Relaxed crystal structures

CaNi2Ga (Fm-3m), relaxed in r2SCAN:
{"group": "Fm-3m", "cell": {"a": 6.219}, "sites": [["Ni", "8c", 0.25, 0.25, 0.25], ["Ca", "4a", 0, 0, 0], ["Ga", "4b", 0.5, 0.5, 0.5]]}

LuNi2Ga (Fm-3m), relaxed in r2SCAN:
{"group": "Fm-3m", "cell": {"a": 6.142}, "sites": [["Ni", "8c", 0.25, 0.25, 0.25], ["Lu", "4a", 0, 0, 0], ["Ga", "4b", 0.5, 0.5, 0.5]]}

NaNi2Ga (Fm-3m), relaxed in r2SCAN:
{"group": "Fm-3m", "cell": {"a": 5.93}, "sites": [["Ni", "8c", 0.25, 0.25, 0.25], ["Na", "4a", 0, 0, 0], ["Ga", "4b", 0.5, 0.5, 0.5]]}
